Relaxed structures: Pb(001) on Ta-ended TaN(0001) (ε-TaN structure)

The metal film is strained to fit the substrate, and the learned potential PET-MAD placed it. DFT then relaxed the substrate's upper half and the film's two nearest planes, with the rest of the film rigid.

The strained film alone (36 Pb atoms), relaxed in r2SCAN+rVV10:
36
Lattice="5.189 0 0 -2.5945 22.469 0 0 0 27.9655" pbc="T T F"
Pb 1.533 1.029 15.049
Pb 4.115 3.463 15.029
Pb 1.529 5.99 15.016
Pb 4.158 8.485 15.027
Pb -1.037 13.525 15.029
Pb 1.435 15.999 15.025
Pb -1.101 18.458 15.033
Pb 1.506 20.953 15.021
Pb 1.458 10.984 15.05
Pb 4.14 6.015 17.237
Pb 1.541 13.488 17.247
Pb -1.111 15.97 17.243
Pb -1.047 20.977 17.24
Pb 4.118 1.004 17.271
Pb 1.55 3.491 17.267
Pb 1.527 8.481 17.261
Pb -1.103 10.997 17.276
Pb 1.529 18.476 17.267
Pb 1.502 0.998 19.797
Pb 4.096 3.494 19.797
Pb 1.502 5.991 19.797
Pb 4.096 8.487 19.797
Pb 1.502 10.984 19.797
Pb -1.093 13.48 19.797
Pb 1.502 15.977 19.797
Pb -1.093 18.474 19.797
Pb 1.502 20.97 19.797
Pb 4.096 0.998 22.274
Pb 1.502 3.494 22.274
Pb 4.096 5.991 22.274
Pb 1.502 8.487 22.274
Pb -1.093 10.984 22.274
Pb 1.502 13.48 22.274
Pb -1.093 15.977 22.274
Pb 1.502 18.474 22.274
Pb -1.093 20.97 22.274

The substrate's slab alone (45 N and 45 Ta atoms), relaxed in r2SCAN+rVV10:
90
Lattice="5.189 0 0 -2.5945 22.469 0 0 0 27.9655" pbc="T T F"
Ta 0 0 5.5
N 1.933 0 5.515
N 4.222 1.674 5.515
N 1.627 2.819 5.515
Ta 2.594 4.494 5.5
N 4.527 4.494 5.515
N 1.628 6.168 5.515
N 4.222 7.313 5.515
Ta 0 8.987 5.5
N 1.933 8.987 5.515
N -0.967 10.662 5.515
N 1.627 11.807 5.515
N -0.662 13.481 5.515
Ta 2.594 13.481 5.5
N 1.628 15.155 5.515
N -0.967 16.301 5.515
Ta 0 17.975 5.5
N 1.933 17.975 5.515
N -0.967 19.649 5.515
N 1.628 20.794 5.515
Ta 2.594 1.498 6.701
Ta 0 2.996 6.701
Ta 0 5.992 6.701
Ta 2.594 7.49 6.701
Ta 2.594 10.486 6.701
Ta 0 11.983 6.701
Ta 0 14.979 6.701
Ta 2.594 16.477 6.701
Ta 2.594 19.473 6.701
Ta 0 20.971 6.701
Ta 0 0 8.281
N 2.038 0 8.281
N 4.17 1.765 8.281
N 1.576 2.729 8.281
Ta 2.595 4.494 8.281
N 4.632 4.494 8.281
N 1.576 6.259 8.281
N 4.17 7.223 8.281
Ta 0 8.988 8.281
N 2.038 8.988 8.281
N -1.019 10.752 8.281
N 1.576 11.717 8.281
N -0.557 13.481 8.281
Ta 2.595 13.481 8.281
N 1.576 15.246 8.281
N -1.019 16.21 8.281
Ta 0 17.975 8.281
N 2.038 17.975 8.281
N -1.019 19.74 8.281
N 1.576 20.704 8.281
Ta 2.594 1.498 9.713
Ta 0 2.995 9.713
Ta -0.001 5.992 9.713
Ta 2.595 7.489 9.713
Ta 2.594 10.485 9.713
Ta 0 11.983 9.713
Ta -0.001 14.979 9.713
Ta 2.595 16.477 9.713
Ta 2.594 19.473 9.713
Ta 0 20.97 9.713
Ta 0 0 11.214
N 2.029 0.002 11.165
N 4.175 1.757 11.164
N 1.579 2.736 11.167
Ta 2.594 4.494 11.214
N 4.624 4.495 11.165
N 1.58 6.251 11.164
N 4.173 7.23 11.167
Ta 0 8.988 11.214
N 2.029 8.989 11.165
N -1.014 10.744 11.164
N 1.579 11.724 11.167
N -0.565 13.483 11.165
Ta 2.594 13.481 11.214
N 1.58 15.238 11.164
N -1.016 16.218 11.167
Ta 0 17.975 11.214
N 2.029 17.977 11.165
N -1.014 19.732 11.164
N 1.579 20.711 11.167
Ta 2.601 1.502 12.581
Ta -0.003 3.004 12.581
Ta 0.006 5.996 12.581
Ta 2.592 7.498 12.581
Ta 2.601 10.49 12.581
Ta -0.003 11.991 12.581
Ta 0.006 14.983 12.581
Ta 2.592 16.485 12.581
Ta 2.6 19.477 12.581
Ta -0.003 20.979 12.581

The strained film alone (36 Pb atoms), relaxed in r2SCAN+rVV10:
36
Lattice="5.189 0 0 -2.5945 22.469 0 0 0 27.9655" pbc="T T F"
Pb 2.198 1.129 15.036
Pb -0.396 3.625 15.036
Pb 2.198 6.122 15.036
Pb -0.396 8.618 15.036
Pb 2.198 11.115 15.036
Pb -0.396 13.611 15.036
Pb 2.198 16.108 15.036
Pb -0.396 18.605 15.036
Pb 2.198 21.101 15.036
Pb 4.793 1.129 17.258
Pb 2.198 3.625 17.258
Pb -0.396 6.122 17.258
Pb 2.198 8.618 17.258
Pb -0.396 11.115 17.258
Pb 2.198 13.611 17.258
Pb -0.396 16.108 17.258
Pb 2.198 18.605 17.258
Pb -0.396 21.101 17.258
Pb 2.198 1.131 19.792
Pb -0.397 3.628 19.792
Pb 2.198 6.124 19.792
Pb -0.397 8.621 19.792
Pb 2.198 11.117 19.792
Pb -0.397 13.614 19.792
Pb 2.198 16.111 19.792
Pb -0.397 18.607 19.792
Pb 2.198 21.104 19.792
Pb 4.792 1.131 22.269
Pb 2.198 3.628 22.269
Pb -0.397 6.124 22.269
Pb 2.198 8.621 22.269
Pb -0.397 11.117 22.269
Pb 2.198 13.614 22.269
Pb -0.397 16.111 22.269
Pb 2.198 18.607 22.269
Pb -0.397 21.104 22.269
